Relaxed crystal structures

Li5CuO3 (Cmme), relaxed in r2SCAN:
{"group": "Cmme", "cell": {"a": 4.779, "b": 4.684, "c": 14.049}, "sites": [["Cu", "4c", 0, 0, 0], ["O", "4g", 0, 0.25, 0.1067], ["O", "4g", 0, 0.25, 0.7427], ["O", "4g", 0, 0.25, 0.4191], ["Li", "8l", 0.25, 0, 0.1761], ["Li", "8l", 0.25, 0, 0.3382], ["Li", "4b", 0.25, 0, 0.5]]}

Li5CuO4 (P-1), no spin, relaxed in r2SCAN:
{"group": "P-1", "cell": {"a": 5.568, "b": 3.421, "c": 5.118, "alpha": 101.18, "beta": 89.54, "gamma": 65.64}, "sites": [["Cu", "1a", 0, 0, 0], ["Li", "1d", 0.5, 0, 0], ["O", "2i", 0.1856, 0.2034, 0.2466], ["O", "2i", 0.7055, 0.2405, 0.2523], ["Li", "2i", 0.8388, 0.6769, 0.3621], ["Li", "2i", 0.3358, 0.632, 0.3424]]}

Li5CuO4 (P-1), relaxed in r2SCAN:
{"group": "P-1", "cell": {"a": 5.568, "b": 3.421, "c": 5.118, "alpha": 101.18, "beta": 89.54, "gamma": 65.64}, "sites": [["Cu", "1a", 0, 0, 0], ["Li", "1d", 0.5, 0, 0], ["O", "2i", 0.1856, 0.2034, 0.2466], ["O", "2i", 0.7055, 0.2405, 0.2523], ["Li", "2i", 0.8388, 0.677, 0.3621], ["Li", "2i", 0.3358, 0.6319, 0.3424]]}

Li5CuO4 (P2/c), no spin, relaxed in r2SCAN:
{"group": "P2/c", "cell": {"a": 5.119, "b": 5.555, "c": 6.255, "beta": 102.57}, "sites": [["Cu", "2e", 0, 0.1254, 0.25], ["Li", "2e", 0, 0.626, 0.25], ["O", "4g", 0.251, 0.3627, 0.363], ["O", "4g", 0.2479, 0.8883, 0.3574], ["Li", "4g", 0.3597, 0.1199, 0.5812], ["Li", "4g", 0.3454, 0.6291, 0.5741]]}

Li5CuO4 (C2/m), relaxed in r2SCAN:
{"group": "C2/m", "cell": {"a": 4.612, "b": 9.125, "c": 4.603, "beta": 105.1}, "sites": [["Li", "2a", 0, 0, 0], ["Li", "4g", 0, 0.2841, 0], ["Li", "4h", 0, 0.2068, 0.5], ["Cu", "2d", 0, 0.5, 0.5], ["O", "8j", 0.232, 0.3585, 0.7405]]}

Li5CuO4 (C2/m), relaxed in r2SCAN:
{"group": "C2/m", "cell": {"a": 12.533, "b": 3.645, "c": 11.259, "beta": 132.1}, "sites": [["Cu", "4i", 0.0018, 0, 0.127], ["Li", "4i", 0.003, 0, 0.3885], ["O", "4i", 0.1336, 0, 0.0977], ["O", "4i", 0.1368, 0, 0.3446], ["O", "4i", 0.1389, 0, 0.8663], ["O", "4i", 0.1534, 0, 0.6184], ["Li", "4i", 0.2988, 0, 0.353], ["Li", "4i", 0.2994, 0, 0.0974], ["Li", "4i", 0.2866, 0, 0.5958], ["Li", "4i", 0.28, 0, 0.8344]]}
